Relaxed structures: amorphous Ge20Se42Te38

A learned potential made each cell by melting and quenching, and DFT then relaxed it at 0 K.

A cell of the glass, with its volume free (Ge20Se42Te38), relaxed in r2SCAN+rVV10:
100
Lattice="14.8415 0 0 0 14.8415 0 0 0 14.8415" pbc="T T T"
Ge 9.327 14.197 0.097
Se 9.979 1.629 0.436
Se 4.841 5.604 0.493
Se 11.099 12.69 0.776
Ge 5.447 3.315 0.91
Ge 2.68 4.774 1.038
Se 3.233 2.47 1.197
Se 2.813 8.723 1.409
Se 14.33 1.917 1.472
Se 12.867 6.651 1.451
Ge 7.991 5.219 2.133
Te 14.475 10.855 2.052
Te 12.403 3.476 2.241
Te 5.313 14.173 2.157
Te 1.988 14.306 2.208
Te 8.09 13.472 2.312
Se 9.918 9.056 2.576
Se 6.838 3.25 2.824
Te 3.928 10.503 2.834
Se 6.681 7.083 2.926
Ge 11.15 7.096 3.014
Se 1.625 5.267 3.106
Ge 1.722 11.901 3.244
Ge 2.215 7.56 3.391
Se 9.927 5.077 3.491
Te 9.739 0.812 3.754
Se 12.818 13.404 3.92
Ge 8.221 8.445 4.18
Se 0.236 8.531 4.299
Te 1.273 1.015 4.405
Se 7.276 10.62 4.616
Te 5.187 13.535 4.849
Te 11.96 2.372 4.923
Te 4.114 7.85 5.143
Se 11.908 7.538 5.229
Ge 14.655 13.898 5.357
Te 13.273 5.319 5.623
Se 1.264 12.017 5.56
Te 3.922 5.077 5.674
Se 9.489 14.158 5.818
Te 4.715 1.222 5.898
Ge 11.7 13.225 5.99
Te 9.041 7.59 6.55
Se 11.389 10.921 6.544
Te 0.779 7.345 6.6
Se 14.704 2.872 6.84
Te 7.708 3.96 6.905
Ge 6.71 10.47 6.956
Se 13.51 14.067 7.423
Se 10.889 1.845 7.461
Te 6.86 1.448 7.625
Se 6.744 8.194 7.561
Te 4.228 11.177 7.569
Se 5.548 5.096 7.659
Se 12.116 5.409 8.12
Te 2.496 0.223 8.176
Ge 12.671 3.058 8.231
Te 13.906 8.491 8.355
Te 7.924 12.211 8.497
Te 1.813 2.837 8.571
Ge 10.321 11.278 8.641
Te 0.49 10.874 9.024
Se 3.326 7.18 9.207
Se 10.406 9.086 9.592
Se 4.777 10.832 10.049
Te 11.414 13.181 10.069
Se 13.213 2.163 10.319
Te 1.334 13.774 10.412
Se 11.023 5.282 10.522
Ge 3.3 9.068 10.672
Te 7.051 5.838 10.771
Se 0.064 5.574 10.905
Ge 4.562 6.107 11.011
Te 3.917 14.474 11.241
Se 1.178 9.921 11.283
Te 7.693 0.266 11.363
Te 9.25 2.52 11.416
Ge 12.95 4.26 11.377
Se 3.67 3.978 11.586
Te 12.849 11.55 11.771
Te 9.719 9.525 12.085
Ge 1.472 4.357 12.401
Te 7.049 8.475 12.502
Se 1.018 2.061 12.741
Te 11.615 7.586 12.733
Se 8.905 13.336 12.77
Se 12.752 0.241 12.91
Te 3.999 7.871 12.886
Se 12.471 3.98 13.675
Se 4.423 11.198 13.761
Ge 8.448 2.895 13.901
Te 4.01 13.728 13.864
Se 6.238 1.997 13.967
Ge 13.849 2.069 14.022
Ge 12.796 12.978 13.976
Se 1.085 5.625 14.378
Se 8.442 5.201 14.601
Te 6.707 10.435 14.619
Se 0.065 11.988 14.635
Te 12.953 8.783 14.837

A cell of the glass, with its volume free (Ge20Se42Te38), relaxed in r2SCAN+rVV10:
100
Lattice="14.8422 0 0 0 14.8422 0 0 0 14.8422" pbc="T T T"
Te 11.238 8.771 0.018
Te 0.694 3.536 0.184
Te 8.835 13.117 0.202
Te 5.187 13.912 0.514
Te 7.159 8.004 0.672
Se 13.356 13.035 0.731
Te 5.817 10.462 0.852
Ge 13.241 0.567 0.955
Te 10.801 1.399 1.212
Te 2.472 6.002 1.238
Te 9.458 5.044 1.262
Se 3.507 9.738 1.62
Te 14.644 9.698 1.69
Se 13.067 6.647 2.049
Te 4.967 4.979 2.056
Te 9.383 8.786 2.167
Te 9.992 11.927 2.485
Te 6.236 0.755 2.679
Te 3.918 2.482 2.706
Ge 14.376 12.102 2.669
Se 14.214 1.533 2.91
Ge 11.498 5.208 2.933
Ge 12.109 2.749 3.016
Se 1.452 13.493 3.047
Te 7.911 3.85 3.242
Te 1.54 6.867 3.706
Te 12.738 9.066 3.698
Te 8.062 13.291 3.765
Ge 3.728 9.856 4.031
Te 0.87 4.273 4.467
Se 12.939 11.699 4.48
Se 4.7 11.965 4.623
Se 8.084 5.927 4.73
Ge 2.39 12.393 4.95
Se 11.071 1.847 4.961
Se 1.52 10.218 5.022
Te 4.838 7.811 5.152
Te 10.624 5.906 5.309
Se 7.174 8.959 5.405
Te 3.233 2.507 5.845
Se 10.104 9.925 5.818
Te 7.467 1.274 6.162
Te 4.916 0.243 6.294
Te 13.763 4.951 6.341
Ge 12.478 2.655 6.675
Se 11.087 13.744 6.752
Se 2.051 13.927 6.769
Se 14.066 0.89 7.049
Ge 9.83 11.739 7.175
Te 5.47 4.632 7.321
Te 1.622 7.907 7.405
Se 7.552 12.376 7.406
Ge 6.977 10.085 7.482
Se 13.89 8.174 7.862
Se 10.688 2.926 8.211
Se 2.075 2.923 8.252
Se 14.089 11.872 8.271
Se 4.801 9.948 8.393
Se 6.715 6.476 8.676
Ge 7.306 1.186 8.773
Ge 1.368 12.944 8.817
Ge 12.014 13.137 8.81
Ge 3.452 4.665 8.929
Ge 14.174 1.021 9.419
Se 8.221 9.153 9.357
Se 10.704 11.311 9.427
Se 5.092 0.597 9.481
Se 2.342 6.698 9.498
Se 7.817 3.242 9.854
Se 2.177 11.004 9.926
Se 8.903 14.667 9.895
Se 14.022 3.282 10.158
Se 13.806 8.489 10.162
Ge 11.624 3.519 10.326
Se 11.008 5.839 10.296
Se 1.296 14.779 10.299
Ge 6.143 9.77 10.38
Ge 14.686 10.677 10.372
Se 12.387 14.712 10.49
Ge 6.087 6.118 10.946
Se 4.297 4.558 11.205
Ge 8.763 1.678 11.372
Te 6.896 11.991 11.42
Ge 5.285 0.609 11.89
Se 5.431 8.192 11.982
Se 10.8 2.474 12.315
Te 4.524 12.948 12.446
Se 7.63 5.112 12.529
Te 9.852 6.363 12.509
Se 14.057 11.612 12.453
Te 9.905 9.817 12.722
Te 14.776 5.171 12.859
Te 1.816 8.535 12.929
Te 10.533 12.526 12.997
Te 3.423 2.059 13.085
Se 7.321 1.075 13.162
Te 1.405 11.076 13.776
Se 14.402 1.389 13.889
Se 14.504 7.423 13.967
Te 2.634 14.836 14.781

A cell of the glass, with its volume free (Ge20Se42Te38), relaxed in r2SCAN+rVV10:
100
Lattice="14.8129 0 0 0 14.8129 0 0 0 14.8129" pbc="T T T"
Se 0.287 4.904 0.038
Se 3.959 14.774 0.163
Te 7.279 6.178 0.508
Se 4.712 6.783 0.666
Se 8.504 10.538 0.676
Se 11 14.293 0.8
Se 6.994 13.589 0.992
Te 11.312 3.092 1.134
Te 14.668 8.943 1.072
Te 5.788 2.908 1.219
Te 3.718 10.735 1.601
Te 3.006 3.405 1.985
Te 13.5 4.393 1.998
Te 10.831 10.168 2.165
Ge 2.93 14.584 2.332
Ge 6.562 0.624 2.414
Te 1.831 7.749 2.561
Te 1.686 12.316 2.594
Ge 10.885 12.805 2.683
Te 7.098 4.837 2.918
Te 1.138 1.621 3.165
Te 13.522 10.058 3.339
Se 8.577 1.227 3.455
Se 13.175 13.082 3.459
Te 12.797 0.891 3.796
Se 4.819 14.674 3.845
Te 5.368 10.592 3.852
Te 10.941 6.898 4.037
Se 8.402 7.354 4.098
Te 0.136 6.43 4.362
Te 9.183 13.709 4.481
Te 11.055 4.284 4.775
Se 4.413 6.919 5.031
Te 2.997 10.915 5.342
Se 4.852 3.181 5.597
Se 10.436 11.173 5.793
Te 1.014 3.869 6.15
Se 0.708 7.992 6.293
Te 13.552 1.05 6.51
Ge 7.953 7.679 6.481
Se 6.836 9.818 6.51
Se 14.292 11.629 6.517
Ge 5.041 5.288 6.671
Ge 2.982 7.589 6.834
Se 8.451 2.578 6.99
Te 7.248 0.087 7.113
Ge 12.076 12.127 7.304
Te 3.1 0.026 7.45
Ge 5.152 1.609 7.404
Se 5.552 12.695 7.443
Te 10.819 4.608 7.549
Ge 8.887 10.482 7.529
Se 3.413 9.805 7.604
Se 7.138 5.825 7.652
Te 11.516 14.616 7.83
Te 12.639 6.605 7.976
Se 9.703 8.273 8.004
Te 1.465 2.056 8.336
Se 3.541 5.9 8.413
Te 14.788 4.981 8.617
Ge 14.444 10.897 8.783
Se 8.799 12.168 9.197
Ge 7.886 2.641 9.268
Se 12.119 10.812 9.304
Se 5.491 2.903 9.4
Ge 6.353 12.132 9.584
Se 0.614 8.94 9.759
Se 0.844 12.665 9.845
Se 5.94 9.793 9.915
Se 8.727 0.622 10.215
Te 12.941 2.712 10.313
Se 8.888 4.135 10.866
Se 3.289 0.028 11.338
Te 11.695 6.867 11.564
Te 5.672 13.849 11.623
Te 13.69 4.953 11.693
Se 9.375 9.469 11.84
Se 14.317 9.517 11.789
Ge 9.57 2.072 11.875
Ge 0.016 11.889 11.904
Ge 6.998 9.313 11.982
Te 2.389 6.107 12.081
Se 6.548 6.955 12.097
Te 3.112 3.475 12.261
Se 11.814 1.642 12.389
Se 12.783 12.952 12.356
Se 9.002 13.099 12.586
Te 3.599 9.705 12.861
Ge 4.42 7.28 13.176
Ge 2.189 14.417 13.448
Ge 9.748 11.04 13.599
Se 5.88 10.421 13.806
Se 1.442 12.206 13.789
Se 0.403 1.087 14.03
Se 8.393 1.844 13.983
Te 12.312 11.19 14.23
Te 11.485 6.947 14.336
Ge 1.725 3.036 14.431
Se 9.973 4.918 14.568
Ge 8.856 14.386 14.59

A cell of the glass, with its volume free (Ge20Se42Te38), relaxed in r2SCAN+rVV10:
100
Lattice="14.8761 0 0 0 14.8761 0 0 0 14.8761" pbc="T T T"
Te 1.375 4.004 0.097
Se 11.84 3.445 0.497
Se 7.269 7.964 0.835
Se 3.642 8.515 0.779
Ge 0.476 14.208 0.917
Te 14.839 7.127 1.04
Ge 9.599 8.481 1.216
Se 2.366 0.509 1.635
Se 4.534 12.428 1.569
Se 6.199 0.842 1.784
Te 13.498 9.406 1.933
Ge 0.412 11.29 2.002
Se 8.237 3.928 2.139
Se 10.798 6.639 2.07
Se 10.175 0.441 2.157
Ge 10.317 2.828 2.247
Ge 3.962 10.277 2.345
Te 2.392 6.938 2.396
Te 0.918 2.421 2.658
Se 9.697 10.369 2.665
Se 14.171 13.248 2.777
Se 5.325 5.726 3.023
Ge 8.02 0.204 3.148
Ge 6.579 7.769 3.093
Te 13.719 4.996 3.191
Se 7.797 12.782 3.58
Se 2.057 10.763 3.658
Se 5.476 9.602 4.071
Te 11.698 3.085 4.526
Se 4.134 1.267 4.679
Se 8.257 7.192 4.66
Ge 9.362 9.282 4.773
Se 8.051 1.586 5.062
Se 0.423 1.341 5.19
Te 12.482 11.001 5.308
Te 5.397 4.993 5.472
Se 11.533 8.612 5.49
Te 14.527 5.878 5.606
Te 2.382 4.942 5.833
Ge 8.095 12.82 5.925
Ge 2.379 2.271 6.002
Ge 5.989 1.017 6.14
Te 10.963 5.154 6.309
Se 8.187 10.472 6.492
Se 2.109 13.147 6.541
Se 6.071 13.627 6.935
Se 0.893 9.422 6.953
Te 7.865 4.162 7.105
Te 10.271 13.752 7.076
Se 4.674 10.577 7.306
Te 4.674 7.99 7.387
Te 13.702 10.753 7.728
Ge 2.411 11.095 7.703
Te 10.259 2.638 7.876
Se 6.012 2.59 7.989
Se 2.8 1.754 8.317
Ge 1.916 14.444 8.525
Se 13.784 3.092 8.614
Te 6.829 7.587 8.906
Se 14.425 14.252 8.891
Te 8.916 0.333 8.971
Te 10.389 6.497 9.338
Te 13.292 6.997 9.436
Te 10.825 10.337 9.61
Te 1.559 7.411 9.965
Se 1.901 11.254 10.032
Ge 14.119 1.317 10.179
Te 5.456 5.032 10.207
Ge 14.135 4.671 10.339
Te 10.081 4.011 10.357
Se 1.637 4.923 10.441
Te 3.349 13.301 10.394
Te 11.435 13.699 10.452
Te 13.062 9.825 11.278
Te 9.102 11.578 11.346
Se 12.098 1.092 11.463
Se 1.205 1.759 11.491
Te 4.912 2.795 11.929
Te 5.333 7.074 12.051
Se 13.156 3.89 12.426
Te 13.185 12.476 12.44
Te 1.486 8.233 12.645
Te 5.154 10.408 12.638
Te 7.905 9.548 12.83
Se 3.133 6.39 13.263
Se 12.144 6.842 13.335
Ge 0.024 2.481 13.445
Se 5.048 14.463 13.395
Se 8.922 5.34 13.483
Se 8.583 1.647 13.635
Te 10.947 9.231 13.917
Ge 5.616 12.311 14.331
Se 13.767 0.543 14.448
Te 5.1 3.793 14.433
Ge 7.048 0.102 14.571
Te 11.564 12.391 14.583
Se 7.976 12.781 14.603
Ge 7.737 3.632 14.669
Ge 10.871 5.563 14.834
Se 1.161 12.123 14.77

A cell of the glass, with its volume free (Ge20Se42Te38), relaxed in r2SCAN+rVV10:
100
Lattice="14.8274 0 0 0 14.8274 0 0 0 14.8274" pbc="T T T"
Se 9.464 13.613 0.411
Se 9.474 3.829 0.503
Se 1.376 10.156 0.472
Te 3.753 3.247 0.837
Se 4.117 7.365 1.005
Se 8.383 11.578 0.978
Ge 2.891 11.925 0.98
Te 1.654 14.225 1.046
Te 8.805 6.148 1.38
Ge 6.895 0.942 1.596
Ge 2.805 9.005 1.978
Se 9.17 0.392 2.096
Se 11.666 9.816 2.156
Se 13.322 2.356 2.295
Se 6.267 3.06 2.303
Se 5.597 13.938 2.455
Se 12.821 6.198 2.75
Se 4.159 10.868 2.693
Ge 9.579 10.733 2.84
Se 13.422 13.367 3.213
Ge 10.494 5.871 3.323
Te 4.953 6.063 3.262
Se 1.412 4.177 3.528
Se 1.299 8.103 3.594
Te 7.894 8.863 3.569
Ge 13.851 4.257 3.651
Se 9.94 3.648 3.887
Ge 13.169 0.752 4.034
Ge 2.528 6.187 4.243
Te 12.964 9.838 4.38
Se 9.821 12.476 4.424
Ge 5.653 14.281 4.782
Te 5.336 3.786 5.213
Te 9.653 7.5 5.172
Se 3.597 0.504 5.291
Se 11.171 0.725 5.344
Te 1.797 11.824 5.396
Ge 14.464 13.239 5.37
Se 0.116 0.739 5.613
Se 7.548 0.662 5.586
Se 5.869 12.121 5.745
Ge 11.165 3.036 5.801
Ge 11.404 11.366 5.803
Se 13.352 3.956 5.967
Se 2.844 6.223 6.632
Te 0.887 9.675 6.862
Te 6.584 7.353 7.001
Te 3.885 8.481 6.962
Te 12.491 7.025 7.107
Se 12.882 12.709 7.081
Se 10.083 10.349 7.514
Te 6.13 4.751 7.648
Ge 3.514 0.997 7.656
Se 9.742 3.533 7.651
Ge 7.047 0.161 7.84
Te 1.925 3.022 7.769
Se 14.802 6.614 7.929
Se 5.809 12.912 7.991
Se 5.543 1.762 8.736
Te 12.104 9.34 8.659
Se 12.954 2.158 8.883
Te 2.78 13.671 8.92
Te 9.293 0.268 9.218
Te 8.932 6.661 9.234
Se 0.334 14.559 9.156
Se 6.602 9.879 9.308
Te 0.924 10.747 9.456
Ge 11.199 3.542 9.608
Ge 0.329 2.612 10.02
Se 0.316 5.251 10.122
Te 2.899 4.897 10.361
Te 11.499 6.05 10.44
Ge 7.924 8.512 10.795
Te 8.672 13.071 11.033
Te 1.923 8.758 11.066
Te 12.321 12.509 11.073
Se 6.121 13.411 11.103
Te 5.224 10.936 11.163
Ge 14.511 13.923 11.392
Te 9.76 2.499 11.522
Se 9.554 10.029 11.626
Se 5.717 3.625 11.796
Te 13.937 8.686 12.048
Se 3.393 0.957 12.132
Se 1.35 12.488 12.275
Te 6.203 7.874 12.699
Se 14.218 0.91 12.936
Te 2.84 6.152 12.861
Te 10.443 4.893 13.078
Te 11.024 8.534 13.151
Te 6.967 5.307 13.276
Ge 2.737 13.999 13.523
Ge 4.889 2.167 13.579
Te 13.271 4.578 13.695
Te 12.432 12.012 13.772
Te 1.573 3.96 13.943
Se 6.765 0.767 14.049
Se 4.467 12.442 14.072
Te 13.837 7.19 14.381
Te 12.292 14.712 14.392

A cell of the glass, with its volume free (Ge20Se42Te38), relaxed in r2SCAN+rVV10:
100
Lattice="14.889 0 0 0 14.889 0 0 0 14.889" pbc="T T T"
Te 3.298 9.545 0.01
Te 0.515 0.82 0.332
Se 14.313 6.861 0.264
Se 12.705 3.287 0.368
Te 5.489 3.219 0.526
Ge 1.947 13.547 0.515
Se 10.214 0.273 0.701
Ge 13.655 11.996 0.877
Te 8.326 6.198 1.034
Te 4.523 13.457 1.054
Te 2.094 3.853 1.202
Ge 14.461 4.671 1.243
Ge 10.151 12.824 1.298
Se 0.878 11.996 1.978
Te 6.123 5.416 2.462
Te 7.148 0.624 2.636
Te 8.578 9.553 2.623
Se 12.038 12.227 2.631
Ge 12.084 3.184 2.673
Te 8.055 12.344 2.782
Te 0.109 1.052 3.122
Se 12.484 0.924 3.311
Te 2.672 5.592 3.273
Te 9.713 3.972 3.444
Se 13.604 4.827 3.479
Se 11.599 7.846 3.557
Se 4.162 12.927 3.581
Se 13.492 9.162 3.702
Te 2.442 9.099 4.144
Se 3.558 1.733 4.191
Te 6.061 9.538 4.177
Ge 5.223 0.05 4.334
Te 8.841 1.662 4.615
Te 9.97 9.036 5.16
Te 0.226 7.895 5.326
Te 6.116 7.063 5.458
Te 1.684 4.555 5.663
Ge 3.858 10.074 6.145
Ge 3.542 2.825 6.302
Te 12.242 14.302 6.348
Se 6.296 14.844 6.426
Se 3.118 12.447 6.466
Te 9.834 11.974 6.585
Te 14.716 0.573 6.684
Se 12.049 3.175 6.651
Se 9.119 5.497 6.8
Te 5.836 3.834 7.048
Se 6.701 11.092 7.193
Te 12.478 11.636 7.241
Te 11.862 8.294 7.344
Ge 5.215 12.947 7.403
Te 0.403 9.363 7.806
Se 6.334 7.724 7.985
Ge 10.434 4.046 8.127
Se 2.874 8.892 8.05
Te 2.905 1.205 8.279
Ge 13.543 2.272 8.297
Se 0.122 4.179 8.644
Ge 8.481 6.922 8.6
Se 9.203 13.517 8.604
Se 9.024 2.315 8.94
Se 4.635 4.811 9.073
Se 10.125 8.573 9.171
Ge 7.428 12.073 9.265
Se 11.755 5.199 9.701
Se 5.355 13.171 9.769
Te 0.596 13.28 9.77
Ge 4.006 2.734 10.081
Se 12.644 1.126 10.219
Se 8.022 5.89 10.718
Ge 10.374 1.708 10.797
Te 14.533 10.995 10.846
Ge 0.752 4.476 10.912
Se 11.96 11.211 10.983
Te 1.464 6.956 11.149
Se 5.848 1.637 11.159
Te 7.998 10.398 11.19
Se 13.912 7.638 11.256
Ge 10.205 5.267 11.472
Se 5.024 7.955 11.513
Se 9.605 14.493 11.695
Se 2.466 3.127 11.868
Te 1.937 14.678 11.903
Te 3.957 10.168 12.203
Se 13.889 3.999 12.461
Se 10.023 3.203 12.611
Te 6.34 11.662 12.911
Te 6.095 4.532 13.045
Ge 13.327 6.241 13.091
Se 10.982 6.74 13.176
Se 2.019 12.485 13.232
Ge 11.977 11.517 13.336
Te 4.83 0.871 13.386
Ge 5.49 6.946 13.686
Te 8.362 0.247 13.836
Se 13.185 13.489 13.97
Se 9.769 11.479 14.257
Se 13.28 9.964 14.59
Se 3.334 7.033 14.737
Se 7.224 8.195 14.716
